Monoclinic Mg2Au9 from first principles

The starting structure is a guess, made by putting other elements into another crystal's structure, and relaxing or resizing it with learned potentials.

r2SCAN: meta-GGA DFT (our DFT code), gave the structure
PBEsol: plane-wave DFT (our DFT code), relaxed for itself
SevenNet-0: machine-learned potential, relaxed for itself

Computing times, on virtual CPUs of a shared AMD EPYC server
Method | k-points | One run
r2SCAN (our DFT code) | 7×5×7 | 2.7 min on 1 CPU
r2SCAN (VASP) | 7×5×7 | not given
PBEsol (our DFT code) | 7×5×7 | 91 s on 1 CPU
MS1 (VASP) | 7×5×7 | not given
HSE06 (our DFT code) | 7×5×7 | 75 s on 12 CPUs
SevenNet-0 | n/a | under 1 s on 1 CPU
One run is the wall time to compute the 11-atom cell from scratch, at fixed geometry with those k-points, plus any analysis of its bands, orbitals and charges, which differs between methods.

The density of states is a broadened average over interpolated bands, and can be 20% or more from the value at the Fermi level itself.

The crystal is monoclinic (C2/m). Its primitive cell in fractional coordinates:
a, b, c = 4.095, 6.52, 7.71 Å; α, β, γ = 105.22°, 105.4°, 90°
Mg 0.3621 0.8151 0.7242
Mg 0.6379 0.1849 0.2758
Au 0 0 0
Au 0.089 0.4476 0.178
Au 0.911 0.5524 0.822
Au 0.1827 0.9087 0.3653
Au 0.8173 0.0913 0.6347
Au 0.2705 0.3646 0.541
Au 0.7295 0.6354 0.459
Au 0.4537 0.2617 0.9074
Au 0.5463 0.7383 0.0926

At 0 K, PBEsol finds no imaginary vibration at the zone centre.

Property | r2SCAN | PBEsol | SevenNet-0
Formation energy (eV/atom) | −0.306 | −0.309 | −0.300
Volume per atom (Å³) | 17.36 | 16.94 | 18.03
Bulk modulus (GPa) | n/a | 146 | 117
Density of states within 0.4 eV of E_F (states/eV per atom) | 0.25 | 0.26 | n/a
Shear modulus (GPa) | n/a | 35 | 9
Debye temperature from elasticity (K) | n/a | 194 | 99
Highest phonon at Γ (cm⁻¹) | n/a | 244 | 205

It has no band gap in r2SCAN, and the states at the Fermi level are mainly Au s, Au p and Au d. It has none in HSE06 either. r2SCAN+D4 in our DFT code has no result, as its dispersion term jumps near this geometry.